Relaxed crystal structures

NaLi6Sn2 (Pnnm), relaxed in r2SCAN+rVV10:
{"group": "Pnnm", "cell": {"a": 8.263, "b": 8.568, "c": 4.733}, "sites": [["Na", "2a", 0, 0, 0], ["Li", "4g", 0.0045, 0.3273, 0], ["Li", "4g", 0.3225, 0.6025, 0], ["Li", "4g", 0.3419, 0.9166, 0], ["Sn", "4g", 0.3364, 0.2576, 0]]}

Li2CdSn2 (I41/amd), relaxed in r2SCAN+rVV10:
{"group": "I4_1/amd", "origin": 2, "cell": {"a": 4.734, "c": 19.934}, "sites": [["Li", "8e", 0, 0.25, 0.0478], ["Cd", "4a", 0, 0.75, 0.125], ["Sn", "8e", 0, 0.25, 0.2044]]}

Li6Ag2Sn (R-3m), relaxed in r2SCAN+rVV10:
{"group": "R-3m", "cell": {"a": 7.833, "c": 8.332}, "sites": [["Li", "18f", 0.3325, 0, 0], ["Ag", "6c", 0, 0, 0.1626], ["Sn", "3b", 0, 0, 0.5]]}

Li6Ag2Sn (P-3m1), relaxed in r2SCAN+rVV10:
{"group": "P-3m1", "cell": {"a": 4.609, "c": 8.229}, "sites": [["Sn", "1a", 0, 0, 0], ["Li", "2d", "1/3", "2/3", 0.1153], ["Li", "2d", "1/3", "2/3", 0.7917], ["Li", "2c", 0, 0, 0.3404], ["Ag", "2d", "1/3", "2/3", 0.4556]]}

Li6Ag2Sn (R-3m), relaxed in PBEsol:
{"group": "R-3m", "cell": {"a": 7.796, "c": 8.283}, "sites": [["Li", "18f", 0.332, 0, 0], ["Ag", "6c", 0, 0, 0.1633], ["Sn", "3b", 0, 0, 0.5]]}

Li13Sn5 (P-3m1), relaxed in r2SCAN+rVV10:
{"group": "P-3m1", "cell": {"a": 4.667, "c": 16.989}, "sites": [["Li", "1a", 0, 0, 0], ["Li", "2c", 0, 0, 0.1725], ["Li", "2c", 0, 0, 0.337], ["Li", "2d", "1/3", "2/3", 0.0534], ["Li", "2d", "1/3", "2/3", 0.217], ["Li", "2d", "1/3", "2/3", 0.389], ["Li", "2d", "1/3", "2/3", 0.5542], ["Sn", "1b", 0, 0, 0.5], ["Sn", "2d", "1/3", "2/3", 0.7224], ["Sn", "2d", "1/3", "2/3", 0.8914]]}

Li3Hg3Sn (Cmmm), relaxed in r2SCAN+rVV10:
{"group": "Cmmm", "cell": {"a": 9.257, "b": 9.369, "c": 6.251}, "sites": [["Li", "4k", 0, 0, 0.2571], ["Li", "8m", 0.25, 0.25, 0.2512], ["Hg", "4g", 0.2707, 0, 0], ["Hg", "4i", 0, 0.2655, 0], ["Hg", "4j", 0, 0.2613, 0.5], ["Sn", "4h", 0.2863, 0, 0.5]]}

Li3Hg3Sn (R3m), relaxed in r2SCAN+rVV10:
{"group": "R3m", "cell": {"a": 4.699, "c": 21.011}, "sites": [["Sn", "3a", 0, 0, 0], ["Li", "3a", 0, 0, 0.1407], ["Hg", "3a", 0, 0, 0.2744], ["Hg", "3a", 0, 0, 0.4329], ["Li", "3a", 0, 0, 0.5697], ["Li", "3a", 0, 0, 0.7185], ["Hg", "3a", 0, 0, 0.8498]]}
